Relaxed point defects in Zr3RuO (Cmcm)

Each is one defect in a periodic cell, named by the atoms that it adds and removes. Nearby atoms may have rearranged, and its site needn't be the most stable one. Unless it was free, the lattice is the bulk crystal's, which may come from another functional.

One interstitial P atom (O14PRu14Zr42), relaxed in r2SCAN with the lattice free:
71
Lattice="0.0067 -0.0755 8.959 11.5866 5.7755 -0.0433 23.1698 23.1085 -0.1913" pbc="T T T"
Zr 33.059 27.323 0.231
Zr 19.826 15.77 0.319
Zr 24.771 21.543 0.272
Zr 11.546 9.99 0.391
Zr 14.848 10.002 0.421
Zr 16.534 15.752 0.37
Zr 6.605 4.248 0.458
Ru 14.856 14.324 1.929
Ru 18.214 14.33 1.939
Ru 23.078 20.124 1.895
Zr 26.449 23.872 1.853
Ru 31.412 25.925 1.912
Ru 9.903 8.598 2.044
Ru 4.966 2.857 2.098
Ru 13.16 8.633 2.062
Zr 18.172 17.987 2.104
Zr 21.464 17.958 2.092
Zr 8.258 6.413 2.194
Zr 11.55 6.42 2.183
Zr 13.193 12.202 2.16
Zr 16.515 12.183 2.167
Zr 24.674 21.35 3.622
Zr 33.036 27.253 3.647
Zr 16.621 15.571 3.656
Zr 19.869 15.695 3.728
Zr 6.598 4.183 3.846
Zr 11.544 9.961 3.79
Zr 14.847 9.967 3.798
P 26.436 23.037 4.177
O 18.179 17.255 4.289
O 21.466 17.291 4.294
O 8.269 5.732 4.389
O 11.524 5.737 4.372
O 13.192 11.51 4.353
O 16.52 11.518 4.366
Zr 9.89 7.313 4.942
Zr 14.849 13.067 4.923
Zr 18.19 13.072 4.912
Zr 19.844 18.857 4.854
Zr 23.119 18.854 4.859
Zr 28.154 24.744 4.907
Zr 13.122 7.405 4.978
Zr 23.121 22.362 6.43
Zr 18.249 16.475 6.455
Zr 21.483 16.615 6.507
Zr 26.429 22.228 6.537
Zr 8.273 5.094 6.605
Zr 16.518 10.844 6.562
Zr 13.185 10.867 6.564
Ru 21.476 20.196 6.592
O 28.15 23.413 6.605
Ru 29.856 26.12 6.59
Ru 3.22 3.027 6.748
Ru 11.522 8.676 6.707
Ru 16.547 14.327 6.671
Ru 19.881 14.364 6.691
Ru 24.731 20.126 6.652
Zr 28.167 24.722 8.204
Zr 1.608 1.499 8.35
Zr 14.865 13.028 8.331
Zr 18.181 13.018 8.331
Zr 19.834 18.813 8.256
Zr 23.123 18.79 8.27
Zr 9.914 7.236 8.361
O 26.442 22.998 8.703
O 13.19 11.472 8.842
O 16.52 11.474 8.845
O 18.191 17.237 8.807
O 21.478 17.254 8.788
O 8.266 5.702 8.892
O 11.563 5.703 8.871
